Relaxed point defects in InSbS (C2/m)

Each is one defect in a periodic cell, named by the atoms that it adds and removes. Nearby atoms may have rearranged, and its site needn't be the most stable one. Unless it was free, the lattice is the bulk crystal's, which may come from another functional.

In in place of one S atom (In17S15Sb16, charge -1), relaxed in r2SCAN+rVV10:
48
Lattice="3.0552 7.9673 -7.2529 3.0552 -7.9673 -7.2529 -9.1798 0 -7.2597" pbc="T T T"
Sb -2.635 0.08 -18.536
S -4.59 -5.817 -15.49
In -1.892 -1.977 -15.301
S -4.476 -1.913 -15.349
S 1.67 -0.018 -15.342
In 4.254 -0.038 -15.291
In -1.851 2.009 -15.295
S -4.433 2.053 -15.287
In -4.328 -3.934 -13.792
In 1.782 -2.038 -13.787
S -1.741 -3.956 -13.744
S -1.685 0.005 -13.724
In -4.284 0.054 -13.699
In 1.781 1.974 -13.74
S -1.629 3.901 -13.683
In -4.16 4.105 -13.749
Sb -5.621 3.954 -11.364
Sb 0.545 -6.102 -11.338
Sb -5.536 -3.932 -11.265
Sb 0.452 -1.991 -11.338
Sb -5.551 -0.04 -11.231
Sb 0.643 2.02 -11.196
Sb 0.649 5.816 -11.249
Sb 2.4 -3.964 -10.594
Sb 2.492 -0.09 -10.552
Sb -3.778 6.017 -10.577
Sb -3.673 -5.996 -10.532
Sb -3.596 -1.999 -10.512
Sb -3.714 2.032 -10.468
Sb 2.681 3.922 -10.41
S -1.383 -4.039 -8.113
In 1.214 -4.036 -8.073
S -1.29 -0.067 -8.142
S -1.31 3.938 -8.118
S -7.193 -1.786 -7.989
In 1.302 -0.074 -8.034
In 1.296 3.938 -7.986
In -4.975 1.753 -7.886
In -4.488 -1.726 -7.783
In -1.234 1.923 -6.573
S 1.323 -6.001 -6.471
S 1.35 -2.073 -6.464
In -1.262 -2.047 -6.534
In -7.47 0.275 -6.547
S 1.352 1.913 -6.434
S 1.325 5.959 -6.428
In -4.704 -0.078 -5.301
Sb -0.556 -0.079 -3.25

In in place of one S atom (In17S15Sb16, charge -3), relaxed in r2SCAN+rVV10:
48
Lattice="3.0552 7.9673 -7.2529 3.0552 -7.9673 -7.2529 -9.1798 0 -7.2597" pbc="T T T"
Sb -2.753 0.024 -18.559
S -4.274 -6.014 -15.403
In -1.917 -1.929 -15.353
In -1.932 1.942 -15.394
S -4.364 5.99 -15.406
S -4.497 -1.929 -15.29
S 1.666 -0.001 -15.284
In 4.275 -0.007 -15.282
S -4.52 1.937 -15.302
In -4.262 -4.036 -13.843
In -4.273 4.023 -13.832
S -1.707 -3.802 -13.722
In 1.777 -2.036 -13.745
S -1.687 0.02 -13.739
In 1.783 2.029 -13.743
S -1.721 3.81 -13.749
In -4.282 0.012 -13.644
Sb -5.562 -3.969 -11.359
Sb -5.576 3.938 -11.356
Sb 0.527 -5.931 -11.322
Sb 0.534 -2.09 -11.257
Sb 0.502 5.96 -11.343
Sb -5.533 0.004 -11.171
Sb 0.616 2.123 -11.226
Sb -3.738 -6.074 -10.627
Sb 2.425 -0.024 -10.556
Sb -3.791 6.071 -10.612
Sb -3.655 -2.057 -10.497
Sb -3.623 2.063 -10.535
Sb 2.615 -3.935 -10.438
Sb 2.666 4.015 -10.428
S -1.307 -0.009 -8.179
S -1.34 3.999 -8.154
S -1.344 -4.004 -8.145
In 1.267 -3.973 -8.02
In 1.268 -0.01 -8.029
In 1.273 3.974 -8.033
In -4.704 -1.864 -7.82
In -4.637 1.89 -7.842
In -1.336 -1.988 -6.582
In -1.343 1.982 -6.585
S 1.329 -5.978 -6.448
S 1.29 -1.985 -6.424
In -7.218 -0.02 -6.415
S 1.287 1.977 -6.446
S 1.313 5.971 -6.439
In -4.429 0.027 -5.642
Sb -0.639 -0.002 -3.286

In in place of one S atom (In17S15Sb16, charge +2, atomic moments summing to 0.6 μB), relaxed in r2SCAN+rVV10:
48
Lattice="3.0552 7.9673 -7.2529 3.0552 -7.9673 -7.2529 -9.1798 0 -7.2597" pbc="T T T"
Sb -2.668 0.006 -18.593
Sb -0.837 -1.961 -17.612
S 1.813 0.022 -15.576
In 4.439 0.023 -15.388
S -4.543 -5.943 -15.269
S -4.487 -1.995 -15.207
S -4.465 2.001 -15.202
S -4.399 5.986 -15.158
In -1.902 1.908 -15.068
In -1.915 -2.015 -15.045
In 1.881 -1.991 -13.971
In 1.85 2.022 -13.948
In -4.38 -4.008 -13.66
In -4.42 0 -13.63
In -4.336 3.964 -13.583
S -1.722 3.976 -13.563
S -1.781 -4.049 -13.527
S -1.793 -0.03 -13.47
Sb 0.596 -1.945 -11.481
Sb 0.599 2.011 -11.441
Sb 0.746 6.012 -11.429
Sb -5.651 -3.932 -11.167
Sb -5.634 0.001 -11.137
Sb -5.638 3.873 -11.122
Sb 2.544 -3.871 -10.661
Sb 2.549 0.031 -10.698
Sb 2.59 3.945 -10.682
Sb -3.62 -1.962 -10.502
Sb -3.865 -6.008 -10.37
Sb -3.678 1.945 -10.321
S -1.347 -3.961 -8.278
S -1.324 0.007 -8.308
S -1.313 3.996 -8.304
In 1.258 -3.951 -8.188
In 1.291 0.006 -8.215
In 1.298 3.983 -8.206
In -4.955 -2.25 -8.1
In -4.981 1.819 -7.779
In -1.178 1.998 -6.755
In -1.195 -1.962 -6.725
S 1.372 -5.929 -6.59
S 1.373 -1.965 -6.598
S 1.391 1.993 -6.622
S 1.408 5.962 -6.598
In -7.09 0.074 -6.388
Sb -2.251 1.951 -4.185
In -4.733 0.036 -4.134
Sb -0.367 -0.023 -3.359

In in place of one S atom (In17S15Sb16, charge -2, atomic moments summing to 0.5 μB), relaxed in r2SCAN+rVV10:
48
Lattice="3.0552 7.9673 -7.2529 3.0552 -7.9673 -7.2529 -9.1798 0 -7.2597" pbc="T T T"
Sb -2.753 0.014 -18.532
S -4.249 -6.008 -15.381
In -1.933 1.946 -15.366
S -4.255 6.032 -15.362
S -4.504 -1.947 -15.307
In -1.921 -1.924 -15.346
S 1.675 0.008 -15.323
In 4.274 -0.003 -15.273
S -4.521 1.966 -15.313
In -4.259 -4.025 -13.821
In 1.765 -2.01 -13.762
In -4.267 4.036 -13.813
S -1.697 -3.784 -13.698
In -4.316 0.012 -13.664
S -1.718 0.018 -13.73
In 1.778 2.013 -13.748
S -1.709 3.794 -13.7
Sb 0.54 -6.035 -11.33
Sb -5.565 -3.955 -11.346
Sb 0.507 -2.012 -11.276
Sb -5.588 3.957 -11.35
Sb 0.563 5.979 -11.317
Sb -5.514 0.006 -11.159
Sb 0.592 2.038 -11.233
Sb -3.76 -6.065 -10.601
Sb -3.62 2.084 -10.551
Sb -3.784 6.068 -10.597
Sb 2.499 -3.952 -10.497
Sb -3.625 -2.058 -10.528
Sb 2.473 -0.032 -10.544
Sb 2.584 3.98 -10.451
S -1.284 -0.015 -8.213
S -1.368 -4.004 -8.124
S -1.358 3.996 -8.132
In 1.237 -3.969 -8.022
In 1.29 -0.012 -8.027
In 1.246 3.97 -8.013
In -4.606 1.965 -7.864
In -4.615 -1.955 -7.839
In -1.328 -1.971 -6.589
In -1.334 1.954 -6.601
S 1.327 -5.967 -6.451
S 1.297 -1.99 -6.43
In -7.294 0.021 -6.4
S 1.29 1.973 -6.441
S 1.307 5.97 -6.435
In -4.487 0.022 -5.754
Sb -0.563 -0.011 -3.247

Sb in place of one In atom (In15S16Sb17, charge -2), loosely relaxed in r2SCAN+rVV10:
48
Lattice="3.0552 7.9673 -7.2529 3.0552 -7.9673 -7.2529 -9.1798 0 -7.2597" pbc="T T T"
Sb -2.767 0.205 -18.264
S -4.296 5.579 -15.795
S 1.907 -0.008 -15.369
S -4.429 -2.036 -15.288
In -1.839 -2.001 -15.342
S -4.418 1.885 -15.281
In -1.822 2.043 -15.17
S -4.387 -6.004 -15.131
In 4.761 -0.011 -15.007
In -4.374 3.995 -13.862
In 1.771 -1.993 -13.842
In 1.808 1.978 -13.839
S -1.636 -3.957 -13.702
In -4.268 -0.061 -13.684
S -1.677 -0.039 -13.69
In -4.231 -3.953 -13.6
S -1.783 4.026 -13.569
Sb 0.495 2.006 -11.36
Sb -5.653 4.054 -11.353
Sb 0.527 -5.99 -11.291
Sb 0.522 -2.002 -11.337
Sb 0.593 5.986 -11.267
Sb -5.573 -3.866 -11.162
Sb -5.561 0.015 -11.219
Sb 2.443 0.011 -10.624
Sb -3.799 6.145 -10.637
Sb 2.451 -3.98 -10.545
Sb -3.724 2.111 -10.494
Sb 2.473 3.933 -10.532
Sb -3.699 -5.953 -10.442
Sb -3.607 -1.93 -10.397
S -1.295 -0.004 -8.179
S -1.396 -3.951 -8.139
In 1.204 -3.958 -8.057
In 1.271 -0.003 -8.1
S -1.414 3.941 -8.14
In 1.179 3.941 -8.059
In -4.927 -1.91 -7.908
In -4.864 1.92 -7.928
In -1.259 -1.955 -6.54
S 1.354 -1.96 -6.492
Sb -7.941 -0.141 -6.522
In -1.279 1.938 -6.537
S 1.337 1.945 -6.485
S 1.281 -5.797 -6.354
S -4.384 0.022 -6.425
S 1.249 5.773 -6.342
Sb -0.581 0.036 -3.26

Sb in place of one In atom (In15S16Sb17, charge -4), loosely relaxed in r2SCAN+rVV10:
48
Lattice="3.0552 7.9673 -7.2529 3.0552 -7.9673 -7.2529 -9.1798 0 -7.2597" pbc="T T T"
Sb -1.777 0.059 -20.459
Sb -3.036 0.085 -17.876
S -4.441 -5.731 -15.572
S -4.386 5.728 -15.616
S 2.056 0.078 -15.463
S -4.365 1.937 -15.273
S -4.155 -1.967 -15.219
In -1.391 -2.02 -15.063
In -1.701 2.114 -15.068
In 4.964 -0.083 -14.85
In 1.499 -1.995 -14.133
In 1.845 1.984 -13.895
In -4.269 -4.031 -13.754
In -4.382 4.018 -13.825
In -4.181 -0.003 -13.667
S -1.794 4.142 -13.506
S -1.75 -4.221 -13.448
S -1.678 0.183 -13.405
Sb 0.44 -2.056 -11.455
Sb 0.51 2.083 -11.416
Sb -5.701 3.939 -11.36
Sb -5.589 -3.95 -11.272
Sb 0.676 -6.067 -11.23
Sb -5.541 0.007 -11.24
Sb 0.715 6.015 -11.202
Sb -3.957 6.201 -10.999
Sb 2.356 -0.039 -10.745
Sb 2.488 -3.898 -10.607
Sb -3.858 -6.117 -10.489
Sb 2.555 3.901 -10.495
Sb -3.649 -2.019 -10.439
Sb -3.706 2.092 -10.447
S -1.339 3.772 -8.254
S -1.369 -3.918 -8.164
S -1.286 -0.049 -8.2
In 1.277 -0.023 -8.175
In 1.234 -3.937 -8.115
In -4.987 -1.918 -7.967
In 1.219 3.91 -8.039
In -5.014 1.923 -7.949
In -1.261 1.888 -6.551
In -1.236 -1.961 -6.529
S 1.392 -1.946 -6.538
S -4.383 -0.014 -6.531
S 1.37 1.875 -6.518
S 1.32 -5.747 -6.393
S 1.061 5.738 -6.367
Sb -0.398 0 -3.139

Sb in place of one In atom (In15S16Sb17, charge +1, atomic moments summing to 0.6 μB), relaxed in r2SCAN+rVV10:
48
Lattice="3.0552 7.9673 -7.2529 3.0552 -7.9673 -7.2529 -9.1798 0 -7.2597" pbc="T T T"
Sb -2.496 0.011 -18.4
S -4.438 -5.815 -15.46
S -4.434 5.814 -15.485
S -4.397 -1.965 -15.368
S -4.393 1.96 -15.379
In -1.799 -1.975 -15.309
S 1.715 -0.003 -15.312
In 4.293 0 -15.258
In -1.794 1.978 -15.298
In -4.27 0.003 -13.765
In -4.309 3.897 -13.753
S -1.701 -3.966 -13.703
In -4.294 -3.892 -13.733
In 1.831 -1.987 -13.71
S -1.669 -0.002 -13.713
In 1.829 1.982 -13.712
S -1.715 3.973 -13.698
Sb -5.544 -3.968 -11.252
Sb -5.539 0.002 -11.282
Sb -5.558 3.977 -11.266
Sb 0.549 -5.988 -11.216
Sb 0.535 -1.988 -11.245
Sb 0.534 1.982 -11.248
Sb 0.558 5.987 -11.209
Sb -3.595 5.972 -10.554
Sb -3.585 -5.965 -10.543
Sb 2.467 -3.969 -10.492
Sb -3.59 -1.97 -10.501
Sb 2.463 -0.004 -10.471
Sb -3.599 1.986 -10.509
Sb 2.47 3.96 -10.495
In -4.9 -2.044 -8.05
In -4.901 2.05 -8.052
S -1.362 -3.99 -8.04
In 1.229 -3.972 -7.996
S -1.42 -0.002 -8.01
In 1.19 -0.003 -7.991
S -1.362 3.987 -8.04
In 1.228 3.967 -8
Sb -7.698 0.004 -6.808
S -5.204 0.004 -6.469
S 1.374 -5.971 -6.412
In -1.242 -2.009 -6.442
S 1.348 -1.988 -6.401
In -1.242 2.007 -6.444
S 1.348 1.984 -6.403
S 1.376 5.969 -6.418
Sb -0.546 0.006 -3.247

Sb in place of one In atom (In15S16Sb17, charge -1, atomic moments summing to 0.6 μB), loosely relaxed in r2SCAN+rVV10:
48
Lattice="3.0552 7.9673 -7.2529 3.0552 -7.9673 -7.2529 -9.1798 0 -7.2597" pbc="T T T"
Sb -2.561 0.095 -18.377
S -4.356 5.683 -15.57
S 1.843 0.001 -15.358
S -4.422 -5.829 -15.304
S -4.411 -1.989 -15.297
In -1.817 -1.999 -15.319
S -4.392 1.905 -15.301
In -1.795 2.003 -15.221
In 4.553 0.011 -15.149
In 1.8 -1.987 -13.8
In 1.798 1.992 -13.802
In -4.322 3.929 -13.77
S -1.655 -3.961 -13.68
In -4.249 -0.034 -13.683
S -1.657 -0.037 -13.688
In -4.244 -3.913 -13.638
S -1.73 3.972 -13.596
Sb 0.493 -5.97 -11.315
Sb 0.539 -1.987 -11.313
Sb 0.518 1.989 -11.321
Sb -5.583 3.992 -11.272
Sb 0.531 5.974 -11.299
Sb -5.514 -3.932 -11.169
Sb -5.534 -0.012 -11.207
Sb 2.448 -3.995 -10.552
Sb 2.472 0.009 -10.567
Sb 2.458 3.968 -10.553
Sb -3.666 6.028 -10.573
Sb -3.601 -5.974 -10.463
Sb -3.587 -1.957 -10.374
Sb -3.663 2.03 -10.433
S -1.379 -3.971 -8.135
In 1.22 -3.971 -8.052
S -1.363 0.008 -8.118
In 1.229 0.004 -8.074
S -1.385 3.981 -8.129
In 1.211 3.971 -8.059
In -4.906 -1.957 -7.9
In -4.898 1.931 -7.918
Sb -8.017 -0.025 -6.766
In -1.262 -1.985 -6.531
S 1.339 -1.97 -6.48
In -1.262 1.994 -6.526
S 1.338 1.976 -6.476
S 1.296 -5.85 -6.369
S -4.795 -0.002 -6.355
S 1.306 5.862 -6.383
Sb -0.627 0.023 -3.327

Sb in place of one S atom (In16S15Sb17, charge +1), loosely relaxed in r2SCAN+rVV10:
48
Lattice="3.0552 7.9673 -7.2529 3.0552 -7.9673 -7.2529 -9.1798 0 -7.2597" pbc="T T T"
Sb -2.706 -0.019 -18.234
S 1.758 0.029 -15.568
In 4.334 0.034 -15.464
S -4.331 -6.066 -15.074
S -4.467 -2.055 -15.096
In -1.899 -2.01 -15.053
S -4.472 1.933 -15.115
In -1.895 1.919 -15.07
S -4.356 5.949 -15.102
In 1.836 -1.958 -13.977
In 1.843 2.011 -13.967
In -4.309 -4.049 -13.509
In -4.365 -0.055 -13.504
S -1.759 -0.038 -13.464
In -4.331 3.933 -13.534
S -1.694 -3.937 -13.429
S -1.725 3.841 -13.431
Sb 0.541 -1.921 -11.492
Sb 0.516 1.952 -11.505
Sb -5.657 -3.995 -11.067
Sb -5.658 3.949 -11.071
Sb -5.59 -0.032 -10.994
Sb 2.567 0.031 -10.752
Sb 2.478 3.89 -10.752
Sb 2.458 -3.887 -10.738
Sb -3.762 -6.027 -10.328
Sb -3.693 -2.061 -10.3
Sb -3.711 2.011 -10.29
Sb -3.781 5.983 -10.313
S -1.235 0.038 -8.394
S -1.295 -3.966 -8.288
S -1.312 4.025 -8.313
In 1.308 -3.948 -8.201
In 1.382 0.051 -8.24
In 1.292 4.024 -8.234
In -4.784 -2.063 -7.694
In -4.762 1.96 -7.678
In -1.125 -1.925 -6.81
In -1.134 2.002 -6.803
S 1.387 -5.941 -6.626
S 1.432 -1.937 -6.645
S 1.422 2.034 -6.645
S 1.378 6.002 -6.638
In -7.61 -0.07 -6.234
Sb -4.645 -0.063 -5.675
Sb -2.323 -1.876 -4.311
Sb -2.329 1.894 -4.294
Sb -0.395 0.009 -3.396

Sb in place of one S atom (In16S15Sb17, charge -1), relaxed in r2SCAN+rVV10:
48
Lattice="3.0552 7.9673 -7.2529 3.0552 -7.9673 -7.2529 -9.1798 0 -7.2597" pbc="T T T"
Sb -2.644 -0.012 -18.549
S -4.39 -5.985 -15.365
S -4.399 5.951 -15.363
S -4.465 -1.97 -15.31
In -1.878 -1.969 -15.305
S 1.679 -0.006 -15.301
In 4.276 -0.002 -15.271
S -4.464 1.942 -15.316
In -1.876 1.934 -15.322
In -4.292 -4.01 -13.778
In -4.279 3.975 -13.777
S -1.713 -3.894 -13.701
In 1.815 -2.015 -13.735
In -4.295 -0.012 -13.686
S -1.699 -0.011 -13.696
In 1.804 2.005 -13.739
S -1.703 3.861 -13.715
Sb 0.611 -5.884 -11.25
Sb -5.572 -3.987 -11.297
Sb -5.568 3.949 -11.305
Sb 0.596 5.884 -11.262
Sb 0.583 -2.033 -11.238
Sb -5.541 -0.009 -11.199
Sb 0.598 2.031 -11.229
Sb -3.707 -6.044 -10.556
Sb -3.639 -2.046 -10.498
Sb 2.491 -0.008 -10.515
Sb -3.623 2.022 -10.501
Sb -3.717 6.011 -10.546
Sb 2.596 -3.95 -10.44
Sb 2.602 3.964 -10.45
S -1.332 -3.991 -8.101
S -1.31 0.002 -8.074
S -1.328 3.984 -8.098
In 1.266 -3.982 -7.998
In 1.273 -0.006 -8.012
In -4.805 1.975 -7.952
In 1.272 3.981 -8.01
In -4.814 -1.995 -7.946
In -1.233 -2.003 -6.507
In -7.339 -0.019 -6.476
In -1.217 2.003 -6.496
S 1.346 -5.984 -6.429
S 1.365 -1.989 -6.414
S 1.376 1.986 -6.426
S 1.351 5.976 -6.43
Sb -4.522 -0.009 -5.971
Sb -0.606 -0.011 -3.262

Sb in place of one S atom (In16S15Sb17, charge -3), loosely relaxed in r2SCAN+rVV10:
48
Lattice="3.0552 7.9673 -7.2529 3.0552 -7.9673 -7.2529 -9.1798 0 -7.2597" pbc="T T T"
Sb -2.67 -0.031 -18.554
S -4.425 -1.996 -15.357
S -4.375 5.931 -15.372
In 4.302 -0.014 -15.289
S 1.705 0.067 -15.312
S -4.472 1.934 -15.302
In -1.876 1.917 -15.314
In -1.824 -1.985 -15.243
In -4.3 -4.034 -13.816
In 1.799 -1.988 -13.793
In -4.258 3.97 -13.761
In -4.325 -0.052 -13.696
In 1.877 2.029 -13.731
S -1.682 3.842 -13.713
S -1.724 0.008 -13.65
S -1.761 -3.833 -13.549
Sb -5.6 -3.983 -11.322
Sb 0.604 -2.036 -11.254
Sb -5.533 3.918 -11.279
Sb 0.609 5.856 -11.274
Sb -5.521 0.009 -11.18
Sb 0.672 2.034 -11.216
Sb 0.547 -5.912 -11.093
Sb -3.736 -6.047 -10.568
Sb 2.574 -3.997 -10.473
Sb -3.649 -2.073 -10.495
Sb 2.505 -0.045 -10.46
Sb -3.581 1.993 -10.496
Sb -3.716 6.028 -10.535
Sb 2.648 3.98 -10.407
S -1.261 4.295 -8.394
S -1.299 -0.23 -8.33
S -1.263 -4.029 -8.123
S -7.244 1.946 -8.113
In 1.341 -3.927 -7.972
In 1.19 0.031 -7.982
In 1.224 4 -8
In -4.774 -1.957 -7.898
In -4.48 1.958 -7.743
In -1.709 2.066 -6.782
In -1.263 -2.007 -6.562
In -7.353 -0.036 -6.492
S 1.413 -5.985 -6.438
S 1.068 2.026 -6.442
S 1.35 5.979 -6.387
S 1.344 -1.928 -6.34
Sb -4.609 -0.12 -5.763
Sb -0.616 -0.003 -3.294

Sb in place of one S atom (In16S15Sb17, charge -2, atomic moments summing to 0.5 μB), relaxed in r2SCAN+rVV10:
48
Lattice="3.0552 7.9673 -7.2529 3.0552 -7.9673 -7.2529 -9.1798 0 -7.2597" pbc="T T T"
Sb -2.677 -0.025 -18.558
S -4.251 -6.009 -15.358
S -4.383 5.924 -15.357
S -4.454 -1.984 -15.313
In -1.863 -1.972 -15.28
S 1.706 0.047 -15.326
In 4.303 0.005 -15.304
S -4.481 1.926 -15.289
In -1.888 1.915 -15.315
In -4.292 -4.03 -13.784
In 1.806 -1.977 -13.776
In -4.276 3.961 -13.751
In -4.314 -0.038 -13.665
S -1.714 -0.009 -13.669
In 1.865 2.023 -13.741
S -1.699 3.836 -13.707
S -1.728 -3.855 -13.622
Sb -5.586 -3.977 -11.302
Sb 0.595 -2.016 -11.254
Sb -5.549 3.91 -11.268
Sb 0.62 5.874 -11.261
Sb 0.567 -5.89 -11.182
Sb -5.507 0.004 -11.153
Sb 0.651 2.041 -11.233
Sb -3.736 -6.056 -10.561
Sb 2.582 -3.968 -10.487
Sb -3.628 -2.074 -10.479
Sb 2.505 -0.023 -10.485
Sb -3.575 2.014 -10.465
Sb -3.731 6.023 -10.545
Sb 2.637 3.975 -10.419
S -1.311 4.149 -8.257
S -1.307 -0.13 -8.227
S -1.285 -4.012 -8.125
In 1.318 -3.943 -8.007
In 1.231 0.023 -7.998
In 1.237 3.987 -8.004
In -4.79 -1.991 -7.91
In -4.621 1.96 -7.816
In -1.557 2.028 -6.693
S 1.402 -5.974 -6.454
In -1.242 -2.013 -6.539
In -7.348 -0.039 -6.478
S 1.361 -1.955 -6.386
S 1.151 2.009 -6.431
S 1.352 5.992 -6.429
Sb -4.57 -0.081 -5.846
Sb -0.598 0.018 -3.304

S in place of one In atom (In15S17Sb16, charge +1), relaxed in r2SCAN+rVV10:
48
Lattice="3.0552 7.9673 -7.2529 3.0552 -7.9673 -7.2529 -9.1798 0 -7.2597" pbc="T T T"
Sb -2.286 -0.312 -18.644
S -4.453 -5.603 -15.749
In -1.838 1.923 -15.477
S -4.387 -1.8 -15.426
S -4.425 2.088 -15.373
S 1.708 0.012 -15.29
In -1.817 -1.947 -15.216
In 4.315 -0.008 -15.219
S -4.471 6.004 -15.041
In -4.419 -3.905 -13.969
S -1.559 3.904 -13.851
In -4.295 0.095 -13.775
S -1.803 -3.953 -13.666
In 1.799 -1.982 -13.704
S -1.686 0.105 -13.725
In 1.839 1.989 -13.693
In -4.111 3.822 -13.565
Sb -5.665 -4.051 -11.45
Sb -5.588 0.01 -11.306
Sb 0.564 -5.971 -11.172
Sb 0.487 -1.983 -11.245
Sb 0.573 2.036 -11.21
Sb 0.559 6.009 -11.193
Sb -5.411 3.895 -11.142
Sb -3.675 -6.016 -10.755
Sb -3.698 -2.082 -10.67
Sb 2.485 -3.929 -10.491
Sb 2.433 -0.013 -10.461
Sb -3.548 1.807 -10.373
Sb 2.492 4.027 -10.428
Sb -3.41 5.857 -10.356
In -4.818 -2.1 -8.139
In -5.087 2.076 -8.056
S -1.351 -3.996 -8.043
In 1.235 -3.995 -7.997
S -1.457 -0.038 -7.972
In 1.159 -0.009 -7.981
S -1.381 3.972 -8.027
In 1.214 3.973 -7.953
S -7.247 -0.312 -6.559
S 1.381 -5.98 -6.395
In -1.229 -2.047 -6.411
S 1.354 -1.997 -6.401
S -5.174 -0.089 -6.404
In -1.281 1.992 -6.426
S 1.317 1.971 -6.387
S 1.336 5.965 -6.376
Sb -0.537 0.011 -3.199

S in place of one In atom (In15S17Sb16, charge -1), relaxed in r2SCAN+rVV10:
48
Lattice="3.0552 7.9673 -7.2529 3.0552 -7.9673 -7.2529 -9.1798 0 -7.2597" pbc="T T T"
Sb -2.576 0.246 -18.668
S -4.334 5.56 -15.765
In -1.86 -2.009 -15.468
S -4.402 1.806 -15.385
S -4.446 -2.07 -15.344
S 1.86 0.006 -15.341
In -1.821 1.956 -15.297
In 4.63 0.041 -15.06
S -4.498 -6.073 -14.949
In -4.339 3.918 -13.926
S -1.633 -3.943 -13.806
In 1.845 -1.959 -13.77
S -1.648 -0.093 -13.787
In 1.788 1.977 -13.773
In -4.242 -0.086 -13.726
S -1.734 3.904 -13.684
In -4.195 -3.848 -13.535
Sb -5.638 4.014 -11.423
Sb 0.584 -2.014 -11.28
Sb -5.538 -0.014 -11.255
Sb 0.513 1.975 -11.287
Sb 0.573 -6.004 -11.233
Sb 0.622 5.982 -11.194
Sb -5.552 -3.831 -11.12
Sb -3.752 6.098 -10.765
Sb -3.605 -5.926 -10.545
Sb 2.494 -4.008 -10.47
Sb 2.484 0.006 -10.532
Sb 2.504 3.918 -10.499
Sb -3.749 2.085 -10.447
Sb -3.578 -1.903 -10.338
S -1.392 -3.953 -8.07
S -1.313 0.02 -8.104
S -1.347 3.984 -8.07
In 1.203 -3.952 -8.004
In 1.262 0.007 -8.03
In 1.245 3.975 -8.009
In -5.001 -1.914 -7.893
In -4.902 1.819 -7.876
S -8.049 0.172 -6.655
In -1.27 -1.946 -6.485
In -1.238 1.98 -6.482
S 1.347 -1.964 -6.431
S 1.369 1.98 -6.425
S 1.376 5.917 -6.358
S 1.292 -5.849 -6.329
S -4.54 -0.043 -6.32
Sb -0.509 0.022 -3.2

S in place of one In atom (In15S17Sb16, charge -3), relaxed in r2SCAN+rVV10:
48
Lattice="3.0552 7.9673 -7.2529 3.0552 -7.9673 -7.2529 -9.1798 0 -7.2597" pbc="T T T"
Sb -2.549 0.009 -18.29
S -4.485 -5.657 -15.644
S 1.525 -0.114 -15.48
S -4.456 -1.83 -15.28
S -4.514 2.137 -15.226
In -1.957 2.22 -15.209
In -1.885 -1.913 -15.124
In 1.811 -2.001 -13.906
In 1.867 1.732 -13.886
In -4.401 -3.98 -13.827
In -4.399 4.437 -13.807
In -4.361 0.157 -13.702
S -1.781 0.17 -13.651
S -1.765 4.22 -13.66
S -1.789 -3.96 -13.631
S -4.773 7.561 -13.289
Sb 0.561 -2.082 -11.376
Sb 0.57 1.907 -11.388
Sb -5.644 -3.902 -11.324
Sb -5.614 4.109 -11.297
Sb -5.591 0.064 -11.238
Sb 0.648 -6.119 -11.128
Sb 0.684 5.963 -11.137
Sb -3.663 -1.965 -10.557
Sb 2.474 -0.087 -10.564
Sb 2.521 -4.009 -10.518
Sb -3.723 2.119 -10.507
Sb 2.509 3.826 -10.485
Sb -3.733 -5.864 -10.449
Sb -3.666 5.997 -10.33
S -7.385 -2.233 -8.667
In -4.959 -1.759 -8.063
S -1.298 -0.173 -8.125
In 1.259 -0.119 -8.052
S -1.331 -4.079 -8.043
In 1.259 -4.099 -8.022
In -5.067 2.022 -8.028
S -1.43 3.797 -8.045
In 1.163 3.8 -8.037
In 2.521 7.855 -7.62
S -4.425 0.141 -6.561
In -1.365 1.77 -6.481
S 1.295 5.804 -6.508
S 1.369 -6.07 -6.429
In -1.234 -2.1 -6.449
S 1.38 -2.091 -6.444
S 1.293 1.841 -6.434
Sb -0.377 -0.063 -3.192

S in place of one In atom (In15S17Sb16, charge -2, atomic moments summing to 0.6 μB), relaxed in r2SCAN+rVV10:
48
Lattice="3.0552 7.9673 -7.2529 3.0552 -7.9673 -7.2529 -9.1798 0 -7.2597" pbc="T T T"
Sb -2.601 -0.007 -18.471
S -4.389 5.673 -15.703
S -4.438 -5.79 -15.529
S 1.66 0.019 -15.407
S -4.428 -1.962 -15.347
In -1.839 -2.037 -15.305
S -4.437 1.895 -15.339
In -1.852 1.987 -15.287
In 5.162 0.019 -14.896
In -4.335 4.006 -13.872
In -4.317 -4.006 -13.796
In 1.802 -1.879 -13.828
In 1.808 1.916 -13.826
S -1.708 -4.007 -13.713
In -4.276 -0.032 -13.714
S -1.695 -0.03 -13.721
S -1.728 3.97 -13.712
S -4.903 7.926 -13.555
Sb -5.574 3.977 -11.354
Sb -5.56 -3.947 -11.291
Sb 0.567 -1.996 -11.31
Sb -5.547 -0.037 -11.252
Sb 0.525 2.017 -11.328
Sb 0.616 -6.001 -11.152
Sb 0.627 6.035 -11.157
Sb -3.661 5.978 -10.562
Sb -3.679 -6 -10.545
Sb 2.508 -3.944 -10.461
Sb -3.613 -2.014 -10.456
Sb 2.456 0.03 -10.54
Sb -3.683 2.011 -10.484
Sb 2.493 3.945 -10.475
S -1.313 0.026 -8.089
In 1.212 -3.951 -7.987
S -1.372 -3.936 -8.04
In -4.98 -1.907 -7.989
In 1.251 0.028 -8.029
In -4.987 1.876 -7.98
S -1.399 3.971 -8.043
In 1.189 3.984 -8.009
In -1.276 -1.93 -6.459
S -4.491 -0.015 -6.467
In -1.281 1.976 -6.451
S 1.346 -1.947 -6.425
S 1.341 1.996 -6.422
S 1.298 5.912 -6.368
S 1.31 -5.885 -6.343
Sb -0.462 0.021 -3.173
